Relaxed point defects in Ca2GeO4 (Pnma)

Each is one defect in a periodic cell, named by the atoms that it adds and removes. Nearby atoms may have rearranged, and its site needn't be the most stable one. Unless it was free, the lattice is the bulk crystal's, which may come from another functional.

One interstitial Cu atom (Ca32CuGe16O64, charge +1), loosely relaxed in r2SCAN:
113
Lattice="0 -6.7777 -10.4765 0 6.7777 -10.4765 11.3875 -6.7777 0" pbc="T T T"
O 1.885 -0.313 -19.497
Ge 1.095 -1.704 -18.697
Ca 5.682 -3.364 -18.331
Ge 10.291 -5.083 -17.958
O 0.561 1.568 -17.289
O 9.47 -6.467 -17.188
O 9.591 -3.63 -17.148
O 6.769 -1.662 -17.119
O 3.815 -3.658 -16.858
O 1.059 -1.717 -16.939
O 3.822 0.28 -16.876
O 6.227 -5.065 -16.831
Ge 4.592 -5.06 -16.079
Ca 3.176 -1.684 -15.765
Ca 11.344 -6.841 -15.72
Ca 8.157 -5.235 -15.683
Ge 6.79 -1.643 -15.365
Cu 9.466 -2.778 -15.33
O 7.57 -7.106 -14.56
O 7.626 -3.078 -14.632
O 5.174 -1.713 -14.604
O 10.378 -5.014 -14.546
O 4.643 -5.092 -14.321
O 1.84 -0.273 -14.251
O 10.844 -8.507 -14.215
O 1.886 -3.094 -14.235
Ge 1.091 -1.694 -13.462
Ca 5.69 -6.797 -13.086
Ca 2.502 -5.081 -13.148
Ca 5.695 -3.397 -13.101
Ca 5.669 -0.005 -13.082
Ca 2.529 1.664 -13.085
Ca 8.875 -8.48 -13.036
Ca 8.855 -1.608 -12.899
Ge 10.3 -5.046 -12.773
O 9.525 -6.461 -12.006
O 0.543 -5.053 -11.968
O 9.501 -3.654 -11.984
O 0.531 1.738 -11.993
O 9.514 -10.442 -11.948
O 6.748 -8.487 -11.877
O 6.736 -1.701 -11.863
O 1.054 -1.676 -11.703
O 0.982 5.105 -11.714
O 3.812 -6.492 -11.63
O 6.232 -5.091 -11.613
O 3.836 -3.673 -11.643
O 3.825 0.283 -11.602
O 6.228 1.683 -11.586
O 3.824 3.095 -11.601
Ge 4.6 -5.085 -10.858
Ge 4.602 1.692 -10.82
Ca 11.375 -10.139 -10.474
Ca 3.175 -8.48 -10.53
Ca 0.01 -6.741 -10.45
Ca 8.201 -5.082 -10.453
Ca 11.358 -3.373 -10.471
Ca 3.182 -1.702 -10.539
Ca 0.004 0.03 -10.495
Ca 8.197 1.709 -10.422
Ge 6.781 -8.471 -10.119
Ge 6.769 -1.7 -10.099
O 5.151 -8.454 -9.363
O 7.569 -7.06 -9.356
O 7.558 -9.871 -9.322
O 10.304 -5.074 -9.266
O 7.543 -3.111 -9.326
O 5.139 -1.688 -9.348
O 7.56 -0.292 -9.337
O 10.295 -11.815 -9.233
O 4.642 -5.074 -9.098
O 4.639 1.706 -9.063
O 10.871 -8.437 -8.968
O 1.87 -3.108 -9.01
O 10.844 -1.669 -8.963
O 1.896 -0.275 -9.029
O 1.85 3.664 -9.016
Ge 1.127 -1.676 -8.242
Ca 2.541 -5.124 -7.974
Ca 8.883 -8.439 -7.853
Ca 5.709 -6.751 -7.867
Ca 5.69 0.014 -7.86
Ca 2.505 1.7 -7.911
Ca 5.657 -3.377 -7.847
Ca 8.863 -1.708 -7.819
Ge 10.274 -5.076 -7.506
O 0.521 1.659 -6.756
O 9.477 -6.478 -6.73
O 9.522 -3.666 -6.709
O 6.744 -1.692 -6.629
O 1.135 -1.692 -6.479
O 3.825 0.309 -6.384
O 6.197 -5.051 -6.337
O 3.727 -3.691 -6.349
Ge 4.56 -5.085 -5.592
Ca 11.341 -6.827 -5.282
Ca 0.526 -3.558 -5.328
Ca 3.228 -1.619 -5.271
Ca 8.198 -5.074 -5.194
Ca 0.024 3.349 -5.235
Ge 6.791 -1.732 -4.871
O 7.568 -7.051 -4.056
O 7.561 -3.128 -4.081
O 5.164 -1.707 -4.115
O 10.329 -5.116 -4.012
O 10.831 -8.596 -3.808
O 4.607 -5.107 -3.833
O 1.786 -0.279 -3.777
O 1.99 -3.068 -3.686
Ge 1.08 -1.706 -2.984
Ca 5.679 -3.406 -2.612
Ge 10.303 -5.06 -2.254
O 9.54 -6.461 -1.443

One interstitial Cu atom (Ca32CuGe16O64, charge +3), relaxed in r2SCAN:
113
Lattice="0 -6.7777 -10.4765 0 6.7777 -10.4765 11.3875 -6.7777 0" pbc="T T T"
Ca 11.347 -6.746 -20.908
O 1.861 -0.349 -19.526
Ge 1.077 -1.712 -18.677
Ca 5.647 -3.325 -18.336
Ge 10.277 -5.141 -17.928
O 0.556 1.464 -17.347
O 6.807 -1.624 -17.155
O 9.43 -6.478 -17.128
O 9.549 -3.679 -17.053
O 3.781 -3.622 -16.861
O 1.063 -1.715 -16.917
O 3.812 0.264 -16.896
O 6.196 -5.013 -16.82
Ge 4.56 -5.009 -16.072
Ca 11.34 -6.865 -15.707
Ca 8.066 -5.265 -15.687
Ca 3.185 -1.681 -15.746
Ge 6.887 -1.603 -15.409
Cu 9.914 -3.109 -15.322
O 7.938 -2.956 -14.778
O 7.552 -7.106 -14.551
O 10.474 -4.842 -14.585
O 5.283 -1.788 -14.646
O 4.617 -5.087 -14.313
O 10.839 -8.511 -14.206
O 1.893 -3.083 -14.213
O 1.821 -0.257 -14.235
Ge 1.083 -1.69 -13.444
Ca 5.686 -6.797 -13.073
Ca 2.463 -5.077 -13.115
Ca 5.61 -3.387 -13.058
Ca 5.662 -0.011 -13.093
Ca 8.86 -8.493 -13.037
Ca 2.531 1.638 -13.012
Ca 8.802 -1.552 -12.882
Ge 10.319 -4.967 -12.764
O 9.519 -6.408 -12.11
O 9.491 -3.599 -11.997
O 0.522 1.772 -11.966
O 9.507 -10.431 -11.929
O 6.736 -8.491 -11.884
O 0.522 -5.052 -11.933
O 6.706 -1.711 -11.862
O 1.037 -1.668 -11.686
O 0.934 5.091 -11.675
O 3.793 -6.496 -11.625
O 6.212 -5.078 -11.621
O 3.803 -3.68 -11.619
O 3.829 0.266 -11.581
O 6.217 1.667 -11.594
O 3.822 3.08 -11.577
Ge 4.587 -5.096 -10.855
Ge 4.606 1.679 -10.801
Ca 11.361 -10.135 -10.453
Ca 3.158 -8.5 -10.527
Ca 11.363 -6.75 -10.491
Ca 8.174 -5.051 -10.465
Ca 3.161 -1.698 -10.516
Ca 11.323 -3.365 -10.411
Ca 8.162 1.727 -10.421
Ge 6.763 -8.46 -10.13
Ge 6.747 -1.685 -10.095
O 5.14 -8.411 -9.364
O 7.574 -7.046 -9.389
O 7.533 -9.855 -9.317
O 10.262 -5.089 -9.265
O 7.504 -3.106 -9.317
O 5.119 -1.66 -9.342
O 7.548 -0.286 -9.333
O 10.23 -11.785 -9.187
O 4.648 -5.065 -9.097
O 1.872 -0.274 -9.019
O 4.633 1.72 -9.048
O 1.815 3.653 -8.998
O 10.858 -8.438 -8.936
O 1.85 -3.121 -8.943
O 10.816 -1.657 -8.917
Ge 1.113 -1.666 -8.218
Ca 2.558 -5.22 -8.091
Ca 8.853 -8.412 -7.897
Ca 5.734 -6.719 -7.865
Ca 5.62 -3.344 -7.855
Ca 5.681 0.044 -7.855
Ca 2.487 1.71 -7.914
Ca 8.826 -1.723 -7.803
Ge 10.243 -5.089 -7.505
O 0.49 1.632 -6.753
O 9.44 -6.489 -6.722
O 9.505 -3.676 -6.704
O 6.703 -1.679 -6.618
O 1.127 -1.685 -6.444
O 3.804 0.355 -6.377
O 6.128 -4.979 -6.323
O 3.532 -3.739 -6.251
Ge 4.507 -5.104 -5.574
Ca 1.301 -3.735 -5.571
Ca 11.297 -6.822 -5.281
Ca 8.172 -5.034 -5.189
Ca 3.239 -1.457 -5.192
Ca 0.024 3.341 -5.228
Ge 6.772 -1.732 -4.862
O 7.573 -6.999 -4.054
O 7.544 -3.12 -4.068
O 5.148 -1.703 -4.1
O 10.321 -5.115 -4
O 4.563 -5.135 -3.819
O 10.755 -8.658 -3.749
O 1.669 -0.305 -3.743
O 2.023 -3.065 -3.601
Ge 1.047 -1.762 -2.932
Ca 5.653 -3.413 -2.606
Ge 10.291 -5.046 -2.241
O 9.52 -6.442 -1.429

One interstitial Cu atom (Ca32CuGe16O64, charge -1), loosely relaxed in r2SCAN:
113
Lattice="0 -6.7777 -10.4765 0 6.7777 -10.4765 11.3875 -6.7777 0" pbc="T T T"
O 1.882 -0.287 -19.475
Ge 1.111 -1.698 -18.694
Ca 5.645 -3.428 -18.255
Ge 10.367 -5.086 -17.97
O 9.632 -6.511 -17.189
O 6.687 -5.069 -17.184
O 9.631 -3.662 -17.188
O 0.612 1.691 -17.215
O 6.774 -1.683 -17.1
O 3.686 -3.683 -16.928
O 1.095 -1.702 -16.936
O 3.85 0.286 -16.852
Ge 3.128 -5.095 -15.819
Ca 3.217 -1.693 -15.759
Ca 8.352 -5.091 -15.698
Cu 5.628 -5.034 -15.724
Ca 0.131 -3.439 -15.705
Ca 0.059 -0.011 -15.716
Ge 6.83 -1.699 -15.345
O 7.638 -7.088 -14.565
O 7.627 -3.089 -14.557
O 5.193 -1.684 -14.599
O 10.421 -5.086 -14.48
O 4.524 -5.072 -14.266
O 10.887 -8.488 -14.217
O 1.946 -3.031 -14.151
O 1.882 -0.244 -14.224
Ge 1.114 -1.647 -13.425
Ca 8.898 -8.476 -13.051
Ca 5.682 -6.759 -13.129
Ca 5.678 -3.396 -13.111
Ca 5.739 -0.004 -13.095
Ca 2.533 1.69 -13.121
Ca 2.488 -5.083 -13.029
Ca 8.9 -1.694 -13.048
Ge 10.327 -5.086 -12.726
O 9.531 -6.492 -11.964
O 9.532 -3.679 -11.965
O 9.514 -10.454 -11.937
O 6.758 -8.451 -11.869
O 0.516 -5.087 -11.938
O 6.76 -1.705 -11.86
O 0.557 1.69 -11.935
O 1.049 -1.665 -11.667
O 1.048 5.047 -11.666
O 3.838 -6.494 -11.578
O 6.24 -5.083 -11.604
O 3.835 -3.673 -11.568
O 3.861 0.281 -11.634
O 6.274 1.697 -11.604
O 3.855 3.102 -11.632
Ge 4.64 1.693 -10.861
Ge 4.627 -5.085 -10.818
Ca 3.201 -8.48 -10.519
Ca 11.347 -6.787 -10.455
Ca 0.001 -3.381 -10.466
Ca 11.353 -3.39 -10.456
Ca 3.202 -1.685 -10.513
Ca 11.382 -0.018 -10.467
Ca 8.197 -5.081 -10.444
Ca 8.203 1.695 -10.359
Ge 6.794 -8.471 -10.104
Ge 6.794 -1.685 -10.095
O 10.362 -11.864 -9.251
O 7.59 -9.861 -9.333
O 5.166 -8.473 -9.347
O 7.574 -7.056 -9.33
O 10.276 -5.085 -9.267
O 7.572 -3.107 -9.328
O 5.166 -1.684 -9.338
O 7.593 -0.299 -9.322
O 4.678 -5.086 -9.06
O 1.853 -0.307 -9.057
O 4.641 1.691 -9.113
O 1.86 3.692 -9.057
O 10.854 -8.484 -8.952
O 1.884 -3.108 -8.995
O 10.856 -1.695 -8.952
Ge 1.109 -1.698 -8.218
Ca 2.518 1.691 -8.111
Ca 2.555 -5.087 -7.912
Ca 8.881 -8.496 -7.788
Ca 5.726 -6.787 -7.846
Ca 5.722 -3.38 -7.847
Ca 8.882 -1.678 -7.788
Ca 5.647 0.048 -7.755
Ge 10.276 -5.086 -7.504
O 0.549 1.691 -6.853
O 9.544 -6.499 -6.69
O 9.543 -3.674 -6.69
O 6.776 -1.709 -6.622
O 1.092 -1.695 -6.46
O 3.677 0.274 -6.453
O 3.85 -3.683 -6.378
O 6.261 -5.084 -6.34
Ge 4.627 -5.087 -5.592
Ca 3.215 -1.709 -5.285
Ca 8.247 -5.087 -5.181
Ca 0.058 -3.385 -5.24
Ca 0.13 0.041 -5.228
Ge 6.832 -1.699 -4.867
O 7.596 -7.061 -4.084
O 7.588 -3.118 -4.08
O 5.193 -1.703 -4.126
O 10.37 -5.087 -3.999
O 4.66 -5.083 -3.833
O 10.887 -8.465 -3.74
O 1.883 -3.154 -3.746
O 1.948 -0.368 -3.673
Ge 1.114 -1.751 -2.948
Ca 5.728 -3.381 -2.615
Ge 10.281 -5.086 -2.24
O 9.511 -6.494 -1.46

One interstitial Cu atom (Ca32CuGe16O64, atomic moments summing to 0.6 μB), loosely relaxed in r2SCAN:
113
Lattice="0 -6.7777 -10.4765 0 6.7777 -10.4765 11.3875 -6.7777 0" pbc="T T T"
O 1.898 -0.307 -19.483
Ge 1.113 -1.707 -18.693
Ca 5.682 -3.372 -18.331
Ge 10.29 -5.116 -17.971
O 0.554 1.601 -17.263
O 9.503 -6.513 -17.179
O 9.54 -3.691 -17.169
O 6.652 -1.653 -17.143
O 3.811 -3.68 -16.858
O 1.089 -1.723 -16.935
O 3.806 0.298 -16.871
O 6.239 -5.073 -16.824
Ge 4.602 -5.075 -16.077
Ca 3.228 -1.69 -15.757
Ca 11.376 -6.84 -15.72
Ca 8.199 -5.178 -15.663
Cu 9.27 -2.44 -15.544
Ge 6.897 -1.633 -15.382
O 7.577 -7.091 -14.565
O 5.238 -1.703 -14.635
O 10.376 -5.077 -14.52
O 7.595 -3.133 -14.533
O 4.632 -5.101 -14.319
O 10.864 -8.513 -14.211
O 1.907 -3.101 -14.231
O 1.871 -0.289 -14.243
Ge 1.11 -1.703 -13.457
Ca 2.505 -5.098 -13.157
Ca 5.708 -6.784 -13.089
Ca 5.689 -3.384 -13.123
Ca 5.654 -0.014 -13.097
Ca 2.524 1.673 -13.107
Ca 8.884 -8.481 -13.048
Ca 8.85 -1.637 -12.918
Ge 10.3 -5.063 -12.756
O 9.512 -10.455 -11.955
O 9.525 -6.477 -11.983
O 0.545 -5.058 -11.976
O 9.517 -3.667 -11.957
O 0.538 1.714 -11.986
O 6.759 -8.485 -11.881
O 6.726 -1.7 -11.856
O 1.056 -1.686 -11.698
O 1.051 5.097 -11.695
O 3.821 -6.492 -11.632
O 6.23 -5.077 -11.607
O 3.82 -3.671 -11.643
O 3.808 0.283 -11.601
O 6.226 1.678 -11.584
O 3.827 3.094 -11.609
Ge 4.596 -5.076 -10.862
Ge 4.598 1.687 -10.824
Ca 11.369 -10.15 -10.472
Ca 3.186 -8.48 -10.531
Ca 0.033 -6.756 -10.463
Ca 3.178 -1.703 -10.527
Ca 0 0.019 -10.479
Ca 0.002 3.402 -10.481
Ca 8.205 -5.079 -10.448
Ca 8.202 1.7 -10.428
Ge 6.789 -8.475 -10.121
Ge 6.769 -1.698 -10.098
O 5.154 -8.466 -9.378
O 7.561 -7.056 -9.359
O 10.32 -11.859 -9.252
O 7.566 -9.876 -9.33
O 10.325 -5.049 -9.277
O 7.549 -3.108 -9.326
O 5.14 -1.687 -9.343
O 7.562 -0.29 -9.335
O 4.627 -5.064 -9.102
O 4.632 1.693 -9.067
O 10.854 -8.453 -8.961
O 1.861 -3.112 -9.015
O 10.865 -1.678 -8.968
O 1.882 -0.288 -9.015
O 1.871 3.66 -9.007
Ge 1.109 -1.693 -8.23
Ca 5.684 -6.754 -7.878
Ca 2.53 -5.101 -7.944
Ca 5.7 0.011 -7.853
Ca 2.506 1.683 -7.897
Ca 8.86 -8.426 -7.81
Ca 5.669 -3.38 -7.849
Ca 8.876 -1.702 -7.824
Ge 10.28 -5.037 -7.516
O 9.44 -6.414 -6.771
O 9.552 -3.622 -6.702
O 0.519 1.648 -6.75
O 6.753 -1.694 -6.632
O 1.13 -1.712 -6.471
O 3.778 -3.672 -6.368
O 3.839 0.29 -6.384
O 6.207 -5.06 -6.349
Ge 4.574 -5.079 -5.597
Ca 11.27 -6.872 -5.29
Ca 0.327 -3.516 -5.278
Ca 3.21 -1.646 -5.271
Ca 8.198 -5.076 -5.193
Ca 0.047 3.34 -5.232
Ge 6.796 -1.717 -4.874
O 7.567 -3.117 -4.087
O 5.169 -1.701 -4.114
O 7.521 -6.976 -3.999
O 10.332 -5.115 -4.016
O 4.606 -5.089 -3.838
O 1.788 -0.286 -3.788
O 10.828 -8.614 -3.742
O 1.958 -3.088 -3.719
Ge 1.088 -1.711 -2.976
Ca 5.695 -3.409 -2.616
Ge 10.302 -5.078 -2.258
O 9.549 -6.48 -1.441

One interstitial Cu atom (Ca32CuGe16O64, charge +2, atomic moments summing to 0.9 μB), relaxed in r2SCAN:
113
Lattice="0 -6.7777 -10.4765 0 6.7777 -10.4765 11.3875 -6.7777 0" pbc="T T T"
Ca 11.347 -6.748 -20.911
O 1.861 -0.346 -19.523
Ge 1.074 -1.713 -18.681
Ca 5.652 -3.327 -18.336
Ge 10.27 -5.111 -17.939
O 0.552 1.48 -17.348
O 9.433 -6.47 -17.152
O 9.553 -3.664 -17.083
O 6.799 -1.639 -17.135
O 3.784 -3.628 -16.861
O 1.053 -1.71 -16.922
O 3.807 0.264 -16.897
O 6.2 -5.019 -16.826
Ge 4.567 -5.015 -16.075
Ca 11.318 -6.848 -15.71
Ca 8.086 -5.247 -15.688
Ca 3.179 -1.681 -15.746
Ge 6.866 -1.642 -15.384
Cu 9.883 -3.112 -15.295
O 7.85 -3.009 -14.709
O 7.554 -7.103 -14.553
O 10.425 -4.894 -14.564
O 5.247 -1.771 -14.634
O 4.626 -5.09 -14.318
O 10.832 -8.504 -14.21
O 1.886 -3.079 -14.219
O 1.815 -0.251 -14.241
Ge 1.077 -1.685 -13.452
Ca 5.689 -6.798 -13.074
Ca 2.475 -5.071 -13.122
Ca 5.666 -3.395 -13.083
Ca 5.662 -0.015 -13.096
Ca 8.861 -8.488 -13.032
Ca 2.523 1.652 -13.017
Ca 8.821 -1.577 -12.9
Ge 10.303 -5.001 -12.762
O 9.515 -6.433 -12.066
O 9.488 -3.624 -11.983
O 0.516 1.755 -11.971
O 9.506 -10.431 -11.931
O 6.733 -8.488 -11.876
O 0.525 -5.053 -11.941
O 6.715 -1.708 -11.86
O 1.037 -1.669 -11.692
O 0.947 5.102 -11.684
O 3.801 -6.487 -11.623
O 6.227 -5.087 -11.618
O 3.83 -3.671 -11.633
O 3.827 0.271 -11.587
O 6.222 1.668 -11.596
O 3.825 3.085 -11.579
Ge 4.599 -5.086 -10.859
Ge 4.609 1.681 -10.807
Ca 11.36 -10.138 -10.456
Ca 3.157 -8.492 -10.531
Ca 11.361 -6.751 -10.49
Ca 8.184 -5.062 -10.451
Ca 3.166 -1.696 -10.53
Ca 11.332 -3.369 -10.433
Ca 8.172 1.724 -10.42
Ge 6.763 -8.456 -10.12
Ge 6.748 -1.687 -10.094
O 5.136 -8.411 -9.356
O 7.572 -7.048 -9.368
O 7.533 -9.858 -9.318
O 10.276 -5.084 -9.256
O 7.5 -3.109 -9.312
O 5.118 -1.659 -9.341
O 7.552 -0.289 -9.332
O 10.247 -11.795 -9.205
O 4.648 -5.063 -9.098
O 4.637 1.719 -9.053
O 1.858 -3.116 -8.957
O 1.881 -0.268 -9.034
O 1.822 3.655 -9.002
O 10.863 -8.437 -8.942
O 10.817 -1.668 -8.93
Ge 1.122 -1.659 -8.229
Ca 2.549 -5.212 -8.081
Ca 8.862 -8.431 -7.876
Ca 5.734 -6.723 -7.854
Ca 5.615 -3.344 -7.854
Ca 5.687 0.043 -7.858
Ca 2.485 1.708 -7.913
Ca 8.834 -1.72 -7.806
Ge 10.251 -5.09 -7.496
O 9.449 -6.491 -6.717
O 9.503 -3.676 -6.701
O 0.498 1.64 -6.747
O 6.707 -1.681 -6.619
O 1.143 -1.666 -6.457
O 3.812 0.35 -6.385
O 6.115 -4.972 -6.317
O 3.503 -3.744 -6.244
Ge 4.49 -5.1 -5.572
Ca 1.231 -3.704 -5.55
Ca 11.307 -6.824 -5.266
Ca 8.17 -5.05 -5.191
Ca 3.237 -1.459 -5.187
Ca 0.018 3.345 -5.229
Ge 6.78 -1.732 -4.863
O 7.57 -7.021 -4.06
O 7.552 -3.121 -4.07
O 5.155 -1.707 -4.102
O 10.315 -5.109 -4.001
O 10.778 -8.617 -3.752
O 4.562 -5.13 -3.817
O 1.719 -0.281 -3.749
O 2.023 -3.047 -3.601
Ge 1.049 -1.725 -2.949
Ca 5.658 -3.413 -2.606
Ge 10.29 -5.049 -2.242
O 9.519 -6.448 -1.436

One interstitial Mg atom (Ca32Ge16MgO64, charge +2), loosely relaxed in r2SCAN:
113
Lattice="0 -6.7777 -10.4765 0 6.7777 -10.4765 11.3875 -6.7777 0" pbc="T T T"
O 1.868 -0.354 -19.533
Ge 1.066 -1.716 -18.693
Ca 5.648 -3.33 -18.342
Ge 10.316 -5.062 -17.936
O 0.594 1.442 -17.35
O 9.439 -6.424 -17.186
O 9.771 -3.577 -17.059
O 6.818 -1.658 -17.126
O 3.789 -3.622 -16.862
O 1.037 -1.71 -16.933
O 3.816 0.257 -16.9
O 6.196 -5.025 -16.847
Ge 4.567 -5.013 -16.08
Ca 3.165 -1.679 -15.752
Ca 11.316 -6.829 -15.706
Ca 8.052 -5.36 -15.717
Ge 6.847 -1.661 -15.375
Mg 9.71 -3.17 -15.149
O 7.807 -3.05 -14.693
O 5.232 -1.781 -14.628
O 7.544 -7.146 -14.537
O 10.265 -4.963 -14.539
O 4.644 -5.098 -14.323
O 10.823 -8.49 -14.204
O 1.873 -3.077 -14.229
O 1.813 -0.25 -14.249
Ge 1.073 -1.681 -13.457
Ca 5.675 -6.821 -13.068
Ca 2.486 -5.064 -13.131
Ca 5.718 -3.419 -13.09
Ca 5.638 -0.027 -13.097
Ca 8.858 -8.494 -13.014
Ca 2.504 1.67 -13.045
Ca 8.822 -1.521 -12.842
Ge 10.25 -5.045 -12.749
O 9.486 -6.459 -11.996
O 9.458 -3.626 -12.009
O 0.486 1.746 -12.006
O 9.513 -10.418 -11.918
O 6.731 -8.502 -11.865
O 0.538 -5.034 -11.944
O 6.715 -1.704 -11.856
O 1.045 -1.668 -11.698
O 0.928 5.106 -11.716
O 3.798 -6.488 -11.622
O 6.237 -5.111 -11.62
O 3.853 -3.673 -11.642
O 3.815 0.272 -11.603
O 6.22 1.652 -11.588
O 3.818 3.079 -11.591
Ge 4.609 -5.091 -10.862
Ge 4.598 1.675 -10.813
Ca 3.172 -1.701 -10.552
Ca 3.152 -8.498 -10.542
Ca 11.378 -6.738 -10.498
Ca 11.324 -3.362 -10.464
Ca 11.371 -13.509 -10.437
Ca 11.371 -10.122 -10.449
Ca 8.178 -5.072 -10.427
Ca 8.179 1.727 -10.404
Ge 6.766 -8.46 -10.108
Ge 6.742 -1.689 -10.09
O 5.135 -8.416 -9.355
O 7.572 -7.055 -9.351
O 7.541 -9.86 -9.304
O 10.28 -5.07 -9.262
O 7.498 -3.106 -9.307
O 5.111 -1.667 -9.343
O 7.543 -0.289 -9.331
O 10.274 -11.777 -9.207
O 4.666 -5.07 -9.1
O 1.907 -0.243 -9.068
O 4.627 1.719 -9.059
O 10.885 -8.404 -8.956
O 10.813 -1.663 -8.952
O 1.812 3.653 -9.02
O 1.864 -3.105 -8.942
Ge 1.146 -1.621 -8.25
Ca 2.567 -5.225 -8.088
Ca 8.895 -8.436 -7.876
Ca 5.662 0.034 -7.866
Ca 2.48 1.721 -7.917
Ca 5.742 -6.733 -7.844
Ca 5.615 -3.348 -7.85
Ca 8.839 -1.704 -7.813
Ge 10.249 -5.076 -7.501
O 0.496 1.672 -6.753
O 9.46 -6.484 -6.72
O 9.485 -3.671 -6.704
O 6.709 -1.677 -6.611
O 1.191 -1.583 -6.483
O 3.808 0.355 -6.386
O 6.116 -4.975 -6.311
O 3.504 -3.745 -6.258
Ge 4.484 -5.099 -5.574
Ca 1.196 -3.635 -5.649
Ca 11.327 -6.798 -5.269
Ca 8.173 -5.073 -5.192
Ca 11.384 -3.415 -5.231
Ca 3.239 -1.455 -5.182
Ge 6.772 -1.774 -4.855
O 7.552 -3.155 -4.062
O 5.15 -1.739 -4.094
O 7.578 -7.056 -4.048
O 10.31 -5.099 -3.993
O 10.777 -8.598 -3.81
O 4.557 -5.134 -3.82
O 1.742 -0.275 -3.751
O 1.971 -3.056 -3.655
Ge 1.018 -1.717 -2.986
Ca 5.666 -3.434 -2.595
Ge 10.301 -5.027 -2.235
O 9.529 -6.419 -1.415

One interstitial Mg atom (Ca32Ge16MgO64), loosely relaxed in r2SCAN:
113
Lattice="0 -6.7777 -10.4765 0 6.7777 -10.4765 11.3875 -6.7777 0" pbc="T T T"
O 1.886 -0.263 -19.478
Ge 1.114 -1.672 -18.711
Ca 5.642 -3.353 -18.337
Ge 10.282 -5.019 -18.001
O 9.449 -6.408 -17.281
O 9.508 -3.624 -17.191
O 0.506 1.701 -17.2
O 6.712 -1.679 -17.116
O 1.039 -1.691 -16.953
O 3.734 -3.781 -16.866
O 3.809 0.284 -16.866
O 6.248 -5.023 -16.85
Ge 4.632 -5.072 -16.062
Ca 3.141 -1.684 -15.761
Ca 11.278 -6.818 -15.729
Ca 8.199 -5.038 -15.668
Ca 11.314 -3.389 -15.695
Ge 6.76 -1.686 -15.357
O 7.401 -7.071 -14.673
O 7.547 -3.087 -14.576
O 5.125 -1.709 -14.611
O 10.274 -5.104 -14.488
O 4.681 -5.098 -14.307
O 1.856 -3.1 -14.257
O 1.857 -0.282 -14.267
O 10.849 -8.464 -14.104
Ge 1.119 -1.688 -13.441
Ca 2.517 -5.086 -13.154
Ca 5.69 -3.394 -13.092
Ca 5.665 0.016 -13.095
Ca 2.499 1.702 -13.147
Ca 8.84 -1.675 -13.039
Ca 8.862 -8.49 -12.901
Ca 5.672 -6.825 -12.938
Ge 10.268 -5.084 -12.729
O 0.55 -5.064 -11.998
O 9.503 -3.668 -11.952
O 0.518 1.686 -11.989
O 9.548 -10.443 -11.913
O 9.492 -6.479 -11.924
O 6.73 -1.697 -11.903
O 6.784 -8.499 -11.826
O 1.119 -1.675 -11.679
O 1.022 5.103 -11.687
O 3.781 -6.42 -11.555
O 3.812 -3.621 -11.618
O 3.818 0.306 -11.612
O 6.227 1.727 -11.611
O 3.79 3.121 -11.636
O 6.21 -5.042 -11.532
Ge 4.596 1.739 -10.87
Ge 4.57 -5.012 -10.794
Ca 3.175 -8.454 -10.576
Ca 0.013 -6.74 -10.48
Ca 0.055 -3.376 -10.485
Ca 3.198 -1.659 -10.491
Ca 0.012 -0.004 -10.486
Ca 8.212 1.729 -10.467
Ca 0 3.39 -10.493
Ca 8.201 -5.086 -10.412
Ge 6.793 -1.713 -10.151
Ge 6.778 -8.484 -10.076
O 5.13 -8.454 -9.362
O 7.576 -3.098 -9.351
O 5.187 -1.667 -9.351
O 7.612 -0.292 -9.43
O 10.345 -11.807 -9.282
O 7.531 -9.897 -9.288
O 7.556 -7.068 -9.315
O 10.351 -5.102 -9.276
O 4.614 1.72 -9.096
O 10.847 -8.467 -8.984
O 4.621 -5.007 -9.036
O 1.879 -3.082 -8.975
O 10.884 -1.68 -9.015
O 1.866 -0.27 -8.959
O 1.886 3.692 -9.012
Ge 1.079 -1.687 -8.2
Ca 5.824 0.086 -8
Ca 2.466 1.736 -7.958
Ca 5.672 -6.744 -7.872
Ca 2.498 -5.061 -7.876
Ca 8.925 -1.673 -7.94
Ca 8.864 -8.465 -7.81
Ca 5.731 -3.332 -7.787
Ge 10.284 -5.119 -7.518
O 9.454 -3.729 -6.792
O 9.518 -6.521 -6.717
O 0.522 1.714 -6.738
O 6.81 -1.634 -6.596
O 3.819 -3.667 -6.351
O 1.005 -1.691 -6.444
O 6.22 -5.09 -6.349
O 4.193 0.06 -6.197
Ge 4.588 -5.093 -5.599
Ca 11.345 -6.763 -5.231
Ca 8.186 -5.108 -5.182
Ca 11.288 -3.337 -5.245
Ca 3.03 -1.812 -5.162
Ge 8.212 -1.738 -5.202
Mg 5.755 -0.848 -5.178
O 7.531 -7.061 -4.09
O 7.655 -3.094 -4.084
O 10.311 -5.062 -4.02
O 4.612 -5.095 -3.845
O 4.764 -1.621 -3.781
O 1.772 -0.27 -3.753
O 10.775 -8.456 -3.735
O 1.733 -3.127 -3.723
Ge 1.009 -1.678 -2.964
Ca 5.726 -3.318 -2.761
Ge 10.301 -5.062 -2.263
O 9.526 -6.471 -1.486
